Relaxed structures: P6/mmm ScB2(10-11) on Fm-3m CaS(100)

6 cells of ScB2(10-11) on 5 of CaS(100), with [1-210] along [01-3]; the film is strained by +0.8% and −4.7% in the plane and +0.5% along its normal. The learned potential PET-MAD placed the film on the substrate, for up to three pairs of terminations. DFT then relaxed up to 6 Å on each side of the interface, with the rest of the substrate held and the rest of the film rigid, and the same atoms of each slab alone.

The strained slab of P6/mmm ScB2(10-11) alone (72 B and 36 Sc atoms), relaxed in r2SCAN+rVV10:
108
Lattice="4.0193 8.0386 0 -8.0386 4.0193 0 0 0 25.6" pbc="T T F"
B -0.939 0.65 7.256
Sc -3.237 1.8 7.33
B 0.401 3.33 7.256
B -4.288 4 7.256
Sc -1.897 4.479 7.33
Sc -6.587 5.149 7.33
B 1.741 6.01 7.256
B -2.948 6.679 7.256
Sc -0.558 7.159 7.33
Sc -5.247 7.829 7.33
B -1.609 9.359 7.256
Sc -3.907 10.508 7.33
B -0.787 2.249 7.747
B -5.476 2.919 7.747
B 0.553 4.929 7.747
B -4.136 5.598 7.747
B 1.893 7.608 7.747
B -2.796 8.278 7.747
B -1.853 2.783 9.191
B -6.543 3.452 9.191
B -0.514 5.462 9.191
B -5.203 6.132 9.191
B 0.826 8.142 9.191
B -3.863 8.812 9.191
Sc -0.723 0.542 9.595
Sc 0.617 3.222 9.595
Sc -4.072 3.892 9.595
Sc 1.957 5.902 9.595
Sc -2.732 6.571 9.595
Sc -1.392 9.251 9.595
B -2.987 1.675 9.904
B -1.648 4.355 9.904
B -6.337 5.024 9.904
B -0.308 7.034 9.904
B -4.997 7.704 9.904
B -3.658 10.383 9.904
B 0.708 1.502 11.365
B -3.981 2.171 11.365
B 2.048 4.181 11.365
B -2.642 4.851 11.366
B 3.388 6.861 11.365
B -1.302 7.531 11.365
Sc -1.546 2.629 11.701
Sc -6.235 3.299 11.701
Sc -0.206 5.308 11.701
Sc -4.895 5.978 11.701
Sc 1.134 7.988 11.701
Sc -3.555 8.658 11.701
B -0.451 0.406 12.08
B 0.889 3.086 12.08
B -3.8 3.756 12.08
B 2.228 5.765 12.08
B -2.461 6.435 12.08
B -1.121 9.115 12.08
B -1.45 0.906 13.524
B -0.111 3.586 13.524
B -4.8 4.255 13.524
B 1.229 6.265 13.524
B -3.46 6.935 13.524
B -2.12 9.614 13.524
Sc -3.695 2.031 13.879
Sc -2.355 4.71 13.879
Sc -7.044 5.38 13.879
Sc -1.015 7.39 13.879
Sc -5.705 8.06 13.879
Sc -4.365 10.739 13.879
B -1.268 2.49 14.233
B -5.958 3.16 14.233
B 0.071 5.17 14.233
B -4.618 5.84 14.233
B 1.411 7.849 14.233
B -3.278 8.519 14.233
B -2.248 2.98 15.694
B -6.937 3.65 15.694
B -0.908 5.659 15.694
B -5.597 6.329 15.694
B 0.431 8.339 15.694
B -4.258 9.009 15.694
Sc -1.153 0.76 15.989
Sc 0.187 3.439 15.989
Sc -4.502 4.109 15.989
Sc 1.527 6.119 15.989
Sc -3.162 6.788 15.989
Sc -1.823 9.468 15.989
B -3.391 1.877 16.405
B -2.051 4.557 16.405
B -6.74 5.227 16.405
B -0.711 7.236 16.405
B -5.4 7.906 16.405
B -4.061 10.586 16.405
B 0.251 1.732 17.873
B -4.438 2.402 17.873
B 1.591 4.412 17.873
B -3.099 5.082 17.873
B 2.93 7.091 17.873
B -1.759 7.761 17.873
B -0.94 0.652 18.349
Sc -1.987 2.852 18.264
B 0.4 3.332 18.349
Sc -6.676 3.521 18.264
B -4.289 4.002 18.349
Sc -0.647 5.531 18.264
B 1.74 6.012 18.349
Sc -5.336 6.201 18.264
B -2.949 6.681 18.349
Sc 0.693 8.211 18.264
Sc -3.996 8.88 18.264
B -1.61 9.361 18.349
